Relaxed structures from a DFT study of MoONCl adsorbed on Mo/N-terminated β-Mo2N(001)

They can include metastable forms and reference structures, such as a clean host or a free molecule. Learned potentials proposed many of the starting structures, and made any amorphous part.

A slab (ClMo73N37O), relaxed in rev-vdW-DF2 with the first 72 atoms held:
112
Lattice="12.0037 0 0 -3.0009 9.0027 0 0 0 27.5" pbc="T T F"
Mo 1.511 1.5 6
Mo 7.512 1.5 6
Mo -1.49 4.501 6
Mo 4.511 4.501 6
Mo 1.51 7.502 6
Mo 7.512 7.502 6
N 0.01 0 6.094
N 6.012 0 6.094
N 3.011 3.001 6.094
N 9.013 3.001 6.094
N 0.01 6.002 6.094
N 6.012 6.002 6.094
Mo 4.511 1.5 6.189
Mo 10.513 1.5 6.189
Mo 1.511 4.501 6.189
Mo 7.512 4.501 6.189
Mo -1.49 7.502 6.189
Mo 4.511 7.502 6.189
Mo 3.011 0 7.997
Mo 9.013 0 7.997
Mo 0.01 3.001 7.997
Mo 6.012 3.001 7.997
Mo 3.011 6.002 7.997
Mo 9.013 6.002 7.997
N 1.511 1.5 8.091
N 7.512 1.5 8.091
N -1.49 4.501 8.091
N 4.511 4.501 8.091
N 1.51 7.502 8.091
N 7.512 7.502 8.091
Mo 0.01 0 8.185
Mo 6.012 0 8.185
Mo 3.011 3.001 8.185
Mo 9.013 3.001 8.185
Mo 0.01 6.002 8.185
Mo 6.012 6.002 8.185
Mo 4.511 1.5 9.993
Mo 10.513 1.5 9.993
Mo 1.511 4.501 9.993
Mo 7.512 4.501 9.993
Mo -1.49 7.502 9.993
Mo 4.511 7.502 9.993
N 3.011 0 10.088
N 9.013 0 10.088
N 0.01 3.001 10.088
N 6.012 3.001 10.088
N 3.011 6.002 10.088
N 9.013 6.002 10.088
Mo 1.511 1.5 10.182
Mo 7.512 1.5 10.182
Mo -1.49 4.501 10.182
Mo 4.511 4.501 10.182
Mo 1.51 7.502 10.182
Mo 7.512 7.502 10.182
Mo 0.01 0 11.99
Mo 6.012 0 11.99
Mo 3.011 3.001 11.99
Mo 9.013 3.001 11.99
Mo 0.01 6.002 11.99
Mo 6.012 6.002 11.99
N 4.511 1.5 12.084
N 10.513 1.5 12.084
N 1.511 4.501 12.084
N 7.512 4.501 12.084
N -1.49 7.502 12.084
N 4.511 7.502 12.084
Mo 3.011 0 12.178
Mo 9.013 0 12.178
Mo 0.01 3.001 12.178
Mo 6.012 3.001 12.178
Mo 3.011 6.002 12.178
Mo 9.013 6.002 12.178
N 9.002 2.997 14.046
N -2.991 9.001 14.046
N 3.007 8.991 14.031
Mo 1.525 1.499 14.085
Mo 7.486 1.5 14.116
N 3.009 3.013 14.067
N -0.001 6.005 14.059
N 6.025 5.985 14.058
Mo 1.512 7.53 14.146
Mo 4.494 1.457 14.24
Mo 10.508 1.501 14.249
Mo 4.494 4.466 14.192
Mo 7.571 4.548 14.233
Mo 10.49 4.525 14.155
Mo 7.523 7.502 14.16
Mo 1.54 4.52 14.268
Mo -1.523 7.477 14.252
Mo 4.518 7.471 14.258
Mo 9.031 0.004 15.958
Mo -0.008 3.033 15.95
Mo 9.091 3.016 16.038
Mo 0.023 5.975 16.049
Mo 3.007 6.017 15.992
Mo 6.013 6.005 16.043
Mo 9.019 6.017 15.977
Mo 8.948 8.964 16.041
Mo 3.024 0.112 16.07
Mo 3.104 2.874 16.141
Mo 6.057 3.018 16.099
Mo 2.984 8.993 16.146
N 1.357 1.527 16.153
N 7.613 1.497 16.208
N 4.474 4.562 16.309
N 1.465 7.497 16.28
N -1.496 4.546 16.355
N 7.495 7.465 16.362
N 3.378 1.437 17.682
Mo 5.122 1.568 18.115
O 3.024 8.984 18.195
Cl 6.398 3.554 18.588

A slab (ClMo73N37O), relaxed in rev-vdW-DF2 with the first 72 atoms held:
112
Lattice="12.0037 0 0 -3.0009 9.0027 0 0 0 27.5" pbc="T T F"
Mo 1.511 1.5 6
Mo 7.512 1.5 6
Mo -1.49 4.501 6
Mo 4.511 4.501 6
Mo 1.51 7.502 6
Mo 7.512 7.502 6
N 0.01 0 6.094
N 6.012 0 6.094
N 3.011 3.001 6.094
N 9.013 3.001 6.094
N 0.01 6.002 6.094
N 6.012 6.002 6.094
Mo 4.511 1.5 6.189
Mo 10.513 1.5 6.189
Mo 1.511 4.501 6.189
Mo 7.512 4.501 6.189
Mo -1.49 7.502 6.189
Mo 4.511 7.502 6.189
Mo 3.011 0 7.997
Mo 9.013 0 7.997
Mo 0.01 3.001 7.997
Mo 6.012 3.001 7.997
Mo 3.011 6.002 7.997
Mo 9.013 6.002 7.997
N 1.511 1.5 8.091
N 7.512 1.5 8.091
N -1.49 4.501 8.091
N 4.511 4.501 8.091
N 1.51 7.502 8.091
N 7.512 7.502 8.091
Mo 0.01 0 8.185
Mo 6.012 0 8.185
Mo 3.011 3.001 8.185
Mo 9.013 3.001 8.185
Mo 0.01 6.002 8.185
Mo 6.012 6.002 8.185
Mo 4.511 1.5 9.993
Mo 10.513 1.5 9.993
Mo 1.511 4.501 9.993
Mo 7.512 4.501 9.993
Mo -1.49 7.502 9.993
Mo 4.511 7.502 9.993
N 3.011 0 10.088
N 9.013 0 10.088
N 0.01 3.001 10.088
N 6.012 3.001 10.088
N 3.011 6.002 10.088
N 9.013 6.002 10.088
Mo 1.511 1.5 10.182
Mo 7.512 1.5 10.182
Mo -1.49 4.501 10.182
Mo 4.511 4.501 10.182
Mo 1.51 7.502 10.182
Mo 7.512 7.502 10.182
Mo 0.01 0 11.99
Mo 6.012 0 11.99
Mo 3.011 3.001 11.99
Mo 9.013 3.001 11.99
Mo 0.01 6.002 11.99
Mo 6.012 6.002 11.99
N 4.511 1.5 12.084
N 10.513 1.5 12.084
N 1.511 4.501 12.084
N 7.512 4.501 12.084
N -1.49 7.502 12.084
N 4.511 7.502 12.084
Mo 3.011 0 12.178
Mo 9.013 0 12.178
Mo 0.01 3.001 12.178
Mo 6.012 3.001 12.178
Mo 3.011 6.002 12.178
Mo 9.013 6.002 12.178
Mo 7.523 1.485 14.038
N 9.014 3.002 14.044
N -2.99 9 14.043
N 3.016 8.996 14.026
Mo 1.516 1.503 14.073
N 3.003 3.015 14.076
N 0 6.012 14.065
N 6.019 5.995 14.066
Mo 4.501 1.458 14.247
Mo 4.47 4.503 14.169
Mo 10.481 4.527 14.163
Mo 7.566 4.551 14.239
Mo -1.536 7.467 14.247
Mo 1.521 7.53 14.174
Mo 7.521 7.5 14.168
Mo 10.508 1.493 14.251
Mo 1.528 4.52 14.269
Mo 4.49 7.476 14.266
Mo -0.021 3.019 15.946
Mo 9.017 0.007 15.953
Mo 9.075 3.032 16.04
Mo 2.991 6 16.004
Mo 9.003 6.01 15.987
Mo 8.957 8.963 16.04
Mo 3.012 0.102 16.072
N 1.368 1.538 16.142
N 7.591 1.498 16.138
Mo 3.167 2.908 16.137
Mo 6.015 2.939 16.05
Mo 0.019 6.001 16.053
Mo 6.02 5.997 16.054
Mo 2.997 8.983 16.139
N 4.498 4.576 16.315
N 1.476 7.506 16.329
N -1.494 4.553 16.356
N 7.495 7.475 16.361
N 3.442 1.439 17.595
O 6.05 0.26 18.145
Mo 5.133 1.839 18.169
Cl 5.331 3.383 19.858

A slab (ClMo73N37O), relaxed in rev-vdW-DF2 with the first 72 atoms held:
112
Lattice="12.0037 0 0 -3.0009 9.0027 0 0 0 27.5" pbc="T T F"
Mo 1.511 1.5 6
Mo 7.512 1.5 6
Mo -1.49 4.501 6
Mo 4.511 4.501 6
Mo 1.51 7.502 6
Mo 7.512 7.502 6
N 0.01 0 6.094
N 6.012 0 6.094
N 3.011 3.001 6.094
N 9.013 3.001 6.094
N 0.01 6.002 6.094
N 6.012 6.002 6.094
Mo 4.511 1.5 6.189
Mo 10.513 1.5 6.189
Mo 1.511 4.501 6.189
Mo 7.512 4.501 6.189
Mo -1.49 7.502 6.189
Mo 4.511 7.502 6.189
Mo 3.011 0 7.997
Mo 9.013 0 7.997
Mo 0.01 3.001 7.997
Mo 6.012 3.001 7.997
Mo 3.011 6.002 7.997
Mo 9.013 6.002 7.997
N 1.511 1.5 8.091
N 7.512 1.5 8.091
N -1.49 4.501 8.091
N 4.511 4.501 8.091
N 1.51 7.502 8.091
N 7.512 7.502 8.091
Mo 0.01 0 8.185
Mo 6.012 0 8.185
Mo 3.011 3.001 8.185
Mo 9.013 3.001 8.185
Mo 0.01 6.002 8.185
Mo 6.012 6.002 8.185
Mo 4.511 1.5 9.993
Mo 10.513 1.5 9.993
Mo 1.511 4.501 9.993
Mo 7.512 4.501 9.993
Mo -1.49 7.502 9.993
Mo 4.511 7.502 9.993
N 3.011 0 10.088
N 9.013 0 10.088
N 0.01 3.001 10.088
N 6.012 3.001 10.088
N 3.011 6.002 10.088
N 9.013 6.002 10.088
Mo 1.511 1.5 10.182
Mo 7.512 1.5 10.182
Mo -1.49 4.501 10.182
Mo 4.511 4.501 10.182
Mo 1.51 7.502 10.182
Mo 7.512 7.502 10.182
Mo 0.01 0 11.99
Mo 6.012 0 11.99
Mo 3.011 3.001 11.99
Mo 9.013 3.001 11.99
Mo 0.01 6.002 11.99
Mo 6.012 6.002 11.99
N 4.511 1.5 12.084
N 10.513 1.5 12.084
N 1.511 4.501 12.084
N 7.512 4.501 12.084
N -1.49 7.502 12.084
N 4.511 7.502 12.084
Mo 3.011 0 12.178
Mo 9.013 0 12.178
Mo 0.01 3.001 12.178
Mo 6.012 3.001 12.178
Mo 3.011 6.002 12.178
Mo 9.013 6.002 12.178
N 3.016 3.003 14.042
N 0.024 5.993 14.049
N -2.988 9.001 14.045
N 6.01 0.003 14.057
Mo 1.506 1.489 14.079
Mo 7.533 1.512 14.137
N 9.007 3.012 14.052
Mo 10.485 4.5 14.124
N 5.995 6.01 14.052
Mo 7.515 7.529 14.142
Mo 10.499 1.466 14.245
Mo 1.55 4.532 14.246
Mo 4.504 4.5 14.164
Mo 1.524 7.493 14.161
Mo 4.518 1.505 14.26
Mo 7.509 4.524 14.254
Mo -1.506 7.484 14.258
Mo 4.486 7.488 14.256
Mo 3.03 0.005 15.953
Mo 9.045 0.047 16.019
Mo 3.053 3.014 16.039
Mo 6.016 2.996 15.968
Mo 0.017 6.033 16.037
Mo 3.017 6.004 15.974
Mo 5.999 5.982 16.042
Mo 9.01 6.019 15.966
Mo 9.066 2.927 16.138
Mo 0 2.991 16.061
Mo 2.976 8.982 16.052
Mo 11.911 0.02 16.207
N 1.583 1.466 16.175
N 7.47 1.48 16.247
N -1.521 4.576 16.226
N 7.466 7.467 16.274
N 4.516 4.504 16.35
N 1.52 7.48 16.355
Mo 10.782 1.685 18.096
N -0.01 2.949 18.065
O 11.816 0.104 18.159
Cl 8.794 2.993 18.644

A slab (ClMo73N37O), relaxed in rev-vdW-DF2 with the first 72 atoms held:
112
Lattice="12.0037 0 0 -3.0009 9.0027 0 0 0 27.5" pbc="T T F"
Mo 1.511 1.5 6
Mo 7.512 1.5 6
Mo -1.49 4.501 6
Mo 4.511 4.501 6
Mo 1.51 7.502 6
Mo 7.512 7.502 6
N 0.01 0 6.094
N 6.012 0 6.094
N 3.011 3.001 6.094
N 9.013 3.001 6.094
N 0.01 6.002 6.094
N 6.012 6.002 6.094
Mo 4.511 1.5 6.189
Mo 10.513 1.5 6.189
Mo 1.511 4.501 6.189
Mo 7.512 4.501 6.189
Mo -1.49 7.502 6.189
Mo 4.511 7.502 6.189
Mo 3.011 0 7.997
Mo 9.013 0 7.997
Mo 0.01 3.001 7.997
Mo 6.012 3.001 7.997
Mo 3.011 6.002 7.997
Mo 9.013 6.002 7.997
N 1.511 1.5 8.091
N 7.512 1.5 8.091
N -1.49 4.501 8.091
N 4.511 4.501 8.091
N 1.51 7.502 8.091
N 7.512 7.502 8.091
Mo 0.01 0 8.185
Mo 6.012 0 8.185
Mo 3.011 3.001 8.185
Mo 9.013 3.001 8.185
Mo 0.01 6.002 8.185
Mo 6.012 6.002 8.185
Mo 4.511 1.5 9.993
Mo 10.513 1.5 9.993
Mo 1.511 4.501 9.993
Mo 7.512 4.501 9.993
Mo -1.49 7.502 9.993
Mo 4.511 7.502 9.993
N 3.011 0 10.088
N 9.013 0 10.088
N 0.01 3.001 10.088
N 6.012 3.001 10.088
N 3.011 6.002 10.088
N 9.013 6.002 10.088
Mo 1.511 1.5 10.182
Mo 7.512 1.5 10.182
Mo -1.49 4.501 10.182
Mo 4.511 4.501 10.182
Mo 1.51 7.502 10.182
Mo 7.512 7.502 10.182
Mo 0.01 0 11.99
Mo 6.012 0 11.99
Mo 3.011 3.001 11.99
Mo 9.013 3.001 11.99
Mo 0.01 6.002 11.99
Mo 6.012 6.002 11.99
N 4.511 1.5 12.084
N 10.513 1.5 12.084
N 1.511 4.501 12.084
N 7.512 4.501 12.084
N -1.49 7.502 12.084
N 4.511 7.502 12.084
Mo 3.011 0 12.178
Mo 9.013 0 12.178
Mo 0.01 3.001 12.178
Mo 6.012 3.001 12.178
Mo 3.011 6.002 12.178
Mo 9.013 6.002 12.178
N 0.006 0.001 14.049
N 0.009 6.005 14.048
N 6.017 5.982 14.043
N 6.01 0.007 14.052
N 2.989 3.017 14.052
N 9.017 2.988 14.067
Mo 1.523 7.513 14.113
Mo 7.497 7.503 14.095
Mo 1.5 1.502 14.162
Mo 4.493 1.544 14.244
Mo 7.527 1.452 14.175
Mo -1.473 4.481 14.159
Mo 1.458 4.471 14.241
Mo 4.536 4.523 14.159
Mo 4.525 7.521 14.236
Mo 10.531 1.519 14.257
Mo 7.49 4.485 14.265
Mo -1.488 7.511 14.252
Mo 2.987 0.003 15.958
Mo 0.067 0.051 16.045
Mo 0 2.992 15.974
Mo 2.999 3.019 16.036
Mo 6.001 3.001 15.983
Mo -0.057 5.999 16.04
Mo 9.036 5.97 15.955
Mo 6.011 0.07 16.128
Mo 9.005 3.039 16.059
Mo 2.979 5.99 16.079
Mo 5.962 6.127 16.125
Mo 5.974 8.864 16.103
N 1.411 7.527 16.207
N 7.672 7.492 16.161
N 7.558 1.545 16.296
N 4.555 4.472 16.286
N 1.528 1.551 16.362
N -1.475 4.472 16.36
N 5.682 7.445 17.736
O 2.969 5.959 18.11
Mo 3.925 7.522 18.086
Cl 5.685 0.508 18.615

A slab (ClMo73N37O), relaxed in rev-vdW-DF2 with the first 72 atoms held:
112
Lattice="12.0037 0 0 -3.0009 9.0027 0 0 0 27.5" pbc="T T F"
Mo 1.511 1.5 6
Mo 7.512 1.5 6
Mo -1.49 4.501 6
Mo 4.511 4.501 6
Mo 1.51 7.502 6
Mo 7.512 7.502 6
N 0.01 0 6.094
N 6.012 0 6.094
N 3.011 3.001 6.094
N 9.013 3.001 6.094
N 0.01 6.002 6.094
N 6.012 6.002 6.094
Mo 4.511 1.5 6.189
Mo 10.513 1.5 6.189
Mo 1.511 4.501 6.189
Mo 7.512 4.501 6.189
Mo -1.49 7.502 6.189
Mo 4.511 7.502 6.189
Mo 3.011 0 7.997
Mo 9.013 0 7.997
Mo 0.01 3.001 7.997
Mo 6.012 3.001 7.997
Mo 3.011 6.002 7.997
Mo 9.013 6.002 7.997
N 1.511 1.5 8.091
N 7.512 1.5 8.091
N -1.49 4.501 8.091
N 4.511 4.501 8.091
N 1.51 7.502 8.091
N 7.512 7.502 8.091
Mo 0.01 0 8.185
Mo 6.012 0 8.185
Mo 3.011 3.001 8.185
Mo 9.013 3.001 8.185
Mo 0.01 6.002 8.185
Mo 6.012 6.002 8.185
Mo 4.511 1.5 9.993
Mo 10.513 1.5 9.993
Mo 1.511 4.501 9.993
Mo 7.512 4.501 9.993
Mo -1.49 7.502 9.993
Mo 4.511 7.502 9.993
N 3.011 0 10.088
N 9.013 0 10.088
N 0.01 3.001 10.088
N 6.012 3.001 10.088
N 3.011 6.002 10.088
N 9.013 6.002 10.088
Mo 1.511 1.5 10.182
Mo 7.512 1.5 10.182
Mo -1.49 4.501 10.182
Mo 4.511 4.501 10.182
Mo 1.51 7.502 10.182
Mo 7.512 7.502 10.182
Mo 0.01 0 11.99
Mo 6.012 0 11.99
Mo 3.011 3.001 11.99
Mo 9.013 3.001 11.99
Mo 0.01 6.002 11.99
Mo 6.012 6.002 11.99
N 4.511 1.5 12.084
N 10.513 1.5 12.084
N 1.511 4.501 12.084
N 7.512 4.501 12.084
N -1.49 7.502 12.084
N 4.511 7.502 12.084
Mo 3.011 0 12.178
Mo 9.013 0 12.178
Mo 0.01 3.001 12.178
Mo 6.012 3.001 12.178
Mo 3.011 6.002 12.178
Mo 9.013 6.002 12.178
N 0.012 6.002 14.049
N 6.015 5.989 14.019
N -2.998 9 14.047
N 6.006 0.014 14.055
N 2.997 3.01 14.062
N 9.026 2.989 14.06
Mo 1.529 7.495 14.095
Mo 7.496 7.481 14.111
Mo 1.489 1.516 14.161
Mo 7.482 1.481 14.168
Mo -1.479 4.491 14.165
Mo 4.514 4.531 14.158
Mo 4.525 1.521 14.263
Mo 10.543 1.518 14.258
Mo 1.472 4.474 14.252
Mo 7.499 4.468 14.258
Mo -1.493 7.501 14.251
Mo 4.516 7.489 14.252
Mo 0.068 0.002 16.04
Mo 2.987 0.028 15.955
Mo 0.018 3.01 15.979
Mo 6.02 2.994 16.001
Mo 8.988 3.011 16.045
Mo -0.061 5.961 16.045
Mo 9.032 5.993 15.965
Mo 3.012 2.99 16.054
Mo 5.955 6.03 16.134
Mo 3.068 6.139 16.126
Mo 3.059 8.909 16.134
Mo 6.044 8.996 16.058
N 1.355 7.507 16.159
N 7.606 7.471 16.21
N 7.494 1.507 16.311
N 4.502 4.455 16.302
N 1.499 1.531 16.355
N 10.489 4.45 16.36
N 3.36 7.55 17.683
O 6.054 8.841 18.084
Mo 5.088 7.298 18.197
Cl 5.377 5.929 20.011
